Relaxed structures: Pm-3m Sr3SnO(100) on Immm Nb3B4(001)

2 cells of Sr3SnO(100) on 5 of Nb3B4(001), with [01-1] along [2-10]; the film is strained by +1.6% and −3.2% in the plane and +0.7% along its normal. The learned potential PET-MAD placed the film on the substrate, for up to three pairs of terminations. DFT then relaxed up to 6 Å on each side of the interface, with the rest of the substrate held and the rest of the film rigid, and the same atoms of each slab alone.

The interface (40 B, 30 Nb, 6 O, 6 Sn and 18 Sr atoms), relaxed in r2SCAN+rVV10:
100
Lattice="-6.2822 3.2982 0 -3.1411 -6.5964 0 0 0 40.96" pbc="T T F"
Nb -3.143 -4.948 6.62
Nb -3.143 -1.65 6.62
Nb -6.284 -1.65 6.62
Nb -6.284 1.648 6.62
Nb -3.143 1.648 6.62
B -7.854 -3.302 7.326
B -4.713 -3.302 7.326
B -1.572 -3.302 7.326
B -4.713 -0.004 7.326
B -1.572 -0.004 7.326
B -6.284 -3.3 8.266
B -3.143 -3.3 8.266
B -6.284 -0.002 8.266
B -3.143 -0.002 8.266
B -0.002 -0.002 8.266
Nb -4.715 -4.949 9.168
Nb -7.856 -1.65 9.168
Nb -4.714 -1.65 9.168
Nb -1.573 -1.65 9.168
Nb -4.714 1.648 9.168
B -6.285 -3.299 10.069
B -3.144 -3.299 10.069
B -6.285 -0.001 10.069
B -3.144 -0.001 10.069
B -0.003 -0.001 10.069
B -7.854 -3.298 11.022
B -4.713 -3.298 11.022
B -1.572 -3.298 11.022
B -4.713 0 11.022
B -1.572 0 11.022
Nb -3.141 -4.947 11.754
Nb -6.282 -1.649 11.754
Nb -3.141 -1.649 11.754
Nb -6.282 1.649 11.754
Nb -3.141 1.649 11.754
Nb -7.853 -3.298 13.582
Nb -4.712 -3.298 13.582
Nb -1.571 -3.298 13.582
Nb -4.712 0 13.582
Nb -1.57 0 13.582
B -6.28 -4.945 14.32
B -3.14 -4.945 14.321
B -3.144 -1.653 14.319
B -6.286 -1.65 14.32
B -6.285 1.65 14.32
B -4.71 -4.945 15.284
B -4.715 -1.652 15.281
B -7.856 -1.649 15.291
B -1.574 -1.647 15.279
B -4.717 1.651 15.27
Nb -3.15 -6.583 16.175
Nb -6.285 -3.287 16.17
Nb -3.143 -3.297 16.176
Nb -6.287 -0.011 16.168
Nb -3.14 -0.009 16.169
B -4.697 -4.939 17.136
B -4.725 -1.658 17.134
B -1.583 -1.655 17.111
B -7.852 -1.649 17.143
B -4.725 1.66 17.072
B -6.263 -4.947 17.942
B -3.171 -1.654 17.987
B -6.306 1.677 18.006
B -3.142 -4.976 18.078
B -6.27 -1.635 18.082
Nb -7.802 -3.35 18.73
Nb -4.693 0.088 18.703
Nb -4.701 -3.333 18.835
Nb -1.593 -3.277 18.789
Nb -1.68 -0.028 18.799
Sn -6.574 -4.71 21.014
Sr -3.279 -5.678 21.35
Sr -5.663 -1.279 21.31
Sn -2.242 -2.483 21.415
Sr -2.901 -0.175 23.759
O -3.643 -5.915 23.939
Sr -4.531 -3.452 23.926
O -5.312 -0.979 23.942
Sr -6.004 1.514 23.863
Sr -7.65 -1.697 24.209
Sr -3.696 -5.913 26.505
Sn -6.837 -4.264 26.505
Sn -2.126 -2.615 26.505
Sr -5.267 -0.966 26.505
O -3.696 -5.913 29.088
Sr -4.482 -3.44 29.088
Sr -7.623 -1.791 29.088
O -5.267 -0.966 29.088
Sr -2.911 -0.141 29.088
Sr -6.052 1.508 29.088
Sr -3.694 -5.916 31.684
Sr -5.265 -0.969 31.684
Sn -6.836 -4.268 31.772
Sn -2.124 -2.619 31.772
O -3.699 -5.928 34.123
O -5.269 -0.981 34.123
Sr -4.489 -3.441 34.236
Sr -6.059 1.506 34.236
Sr -7.624 -1.797 34.374
Sr -2.912 -0.148 34.374

The strained slab of Pm-3m Sr3SnO(100) alone (6 O, 6 Sn and 18 Sr atoms), relaxed in r2SCAN+rVV10:
30
Lattice="-6.2822 3.2982 0 -3.1411 -6.5964 0 0 0 26.88" pbc="T T F"
Sr -3.769 -5.89 6.824
Sr -5.34 -0.943 6.824
Sn -6.911 -4.241 7.217
Sn -2.199 -2.592 7.217
O -3.769 -5.891 9.625
Sr -4.555 -3.415 9.63
Sr -7.696 -1.767 9.59
O -5.339 -0.943 9.625
Sr -2.984 -0.118 9.59
Sr -6.125 1.532 9.63
Sr -3.768 -5.89 12.21
Sn -6.909 -4.24 12.21
Sn -2.197 -2.591 12.21
Sr -5.338 -0.942 12.21
O -3.768 -5.89 14.793
Sr -4.553 -3.416 14.793
Sr -7.694 -1.767 14.793
O -5.338 -0.942 14.793
Sr -2.983 -0.118 14.793
Sr -6.124 1.531 14.793
Sr -3.766 -5.892 17.389
Sr -5.336 -0.945 17.389
Sn -6.908 -4.244 17.477
Sn -2.196 -2.595 17.477
O -3.77 -5.904 19.828
O -5.341 -0.957 19.828
Sr -4.56 -3.418 19.941
Sr -6.131 1.53 19.941
Sr -7.695 -1.773 20.079
Sr -2.984 -0.124 20.079

The interface (40 B, 30 Nb, 6 O, 6 Sn and 18 Sr atoms), relaxed in r2SCAN+rVV10:
100
Lattice="-6.2822 3.2982 0 -3.1411 -6.5964 0 0 0 43.2" pbc="T T F"
Nb -3.143 -4.948 7.466
Nb -3.143 -1.65 7.466
Nb -6.284 -1.65 7.466
Nb -6.284 1.648 7.466
Nb -3.143 1.648 7.466
B -7.854 -3.302 8.171
B -4.713 -3.302 8.171
B -1.572 -3.302 8.171
B -4.713 -0.004 8.171
B -1.572 -0.004 8.171
B -6.284 -3.3 9.112
B -3.143 -3.3 9.112
B -6.284 -0.002 9.112
B -3.143 -0.002 9.112
B -0.002 -0.002 9.112
Nb -4.715 -4.949 10.014
Nb -7.856 -1.65 10.014
Nb -4.714 -1.65 10.014
Nb -1.573 -1.65 10.014
Nb -4.714 1.648 10.014
B -6.285 -3.299 10.915
B -3.144 -3.299 10.915
B -6.285 -0.001 10.915
B -3.144 -0.001 10.915
B -0.003 -0.001 10.915
B -7.854 -3.298 11.868
B -4.713 -3.298 11.868
B -1.572 -3.298 11.868
B -4.713 0 11.868
B -1.572 0 11.868
Nb -3.141 -4.947 12.6
Nb -6.282 -1.649 12.6
Nb -3.141 -1.649 12.6
Nb -6.282 1.649 12.6
Nb -3.141 1.649 12.6
Nb -7.853 -3.298 14.428
Nb -4.712 -3.298 14.428
Nb -1.571 -3.298 14.428
Nb -4.712 0 14.428
Nb -1.57 0 14.428
B -6.284 -4.945 15.166
B -3.139 -4.95 15.166
B -6.283 -1.651 15.166
B -3.141 -1.649 15.166
B -6.281 1.651 15.166
B -4.711 -4.947 16.127
B -7.851 -1.653 16.127
B -1.569 -1.653 16.124
B -4.712 -1.645 16.124
B -4.713 1.653 16.127
Nb -6.294 -3.292 17.027
Nb -3.14 -3.306 17.005
Nb -6.282 0 17.014
Nb -3.142 0.008 17.005
Nb -6.27 3.292 17.027
B -4.711 -4.947 17.945
B -4.708 -1.659 17.95
B -1.573 -1.638 17.949
B -7.846 -1.66 17.991
B -4.718 1.661 17.991
B -3.111 -4.963 18.886
B -6.312 -4.93 18.888
B -6.285 -1.679 18.862
B -3.141 -1.649 18.879
B -6.278 1.68 18.862
Nb -4.685 -3.338 19.541
Nb -1.595 0.04 19.54
Nb -7.797 0.02 19.57
Nb -4.767 -0.019 19.57
Nb -7.853 -3.297 19.876
O -7.851 -3.297 21.896
Sr -2.77 -4.188 22.532
Sr -5.545 -2.003 22.465
Sr -0.738 -1.283 22.465
Sr -3.512 0.91 22.525
O -3.141 -1.644 22.898
Sr -3.142 -1.638 25.243
Sn -6.283 0.008 25.219
Sn -4.713 -4.939 25.25
Sr -7.853 -3.291 25.264
Sr -2.357 -4.114 27.814
O -7.854 -3.29 27.814
Sr -5.498 -2.465 27.814
O -3.142 -1.641 27.814
Sr -0.786 -0.816 27.814
Sr -3.927 0.833 27.814
Sn -4.713 -4.939 30.398
Sr -7.854 -3.29 30.398
Sr -3.142 -1.641 30.398
Sn -6.283 0.009 30.398
Sr -2.359 -4.112 33.005
O -7.855 -3.294 33.028
Sr -5.503 -2.465 33.032
O -3.143 -1.645 33.028
Sr -0.791 -0.816 33.032
Sr -3.93 0.836 33.005
Sn -4.716 -4.942 35.435
Sn -6.286 0.005 35.435
Sr -7.856 -3.291 35.802
Sr -3.144 -1.642 35.802

The strained slab of Pm-3m Sr3SnO(100) alone (6 O, 6 Sn and 18 Sr atoms), relaxed in r2SCAN+rVV10:
30
Lattice="-6.2822 3.2982 0 -3.1411 -6.5964 0 0 0 26.88" pbc="T T F"
Sr -5.499 -2.459 6.807
Sr -0.787 -0.81 6.807
Sr -2.357 -4.107 6.984
Sr -3.928 0.84 6.984
O -7.853 -3.287 7.067
O -3.142 -1.638 7.067
Sn -4.713 -4.934 9.431
Sn -6.284 0.014 9.431
Sr -7.854 -3.283 9.504
Sr -3.142 -1.634 9.504
Sr -2.356 -4.106 12.089
O -7.853 -3.282 12.089
Sr -5.497 -2.457 12.089
O -3.141 -1.633 12.089
Sr -0.785 -0.808 12.089
Sr -3.926 0.841 12.089
Sn -4.712 -4.931 14.672
Sr -7.853 -3.282 14.672
Sr -3.141 -1.633 14.672
Sn -6.282 0.016 14.672
Sr -2.358 -4.104 17.28
O -7.854 -3.286 17.303
Sr -5.501 -2.458 17.307
O -3.142 -1.637 17.303
Sr -0.79 -0.808 17.307
Sr -3.929 0.843 17.28
Sn -4.715 -4.934 19.71
Sn -6.285 0.013 19.71
Sr -7.855 -3.283 20.076
Sr -3.143 -1.634 20.076
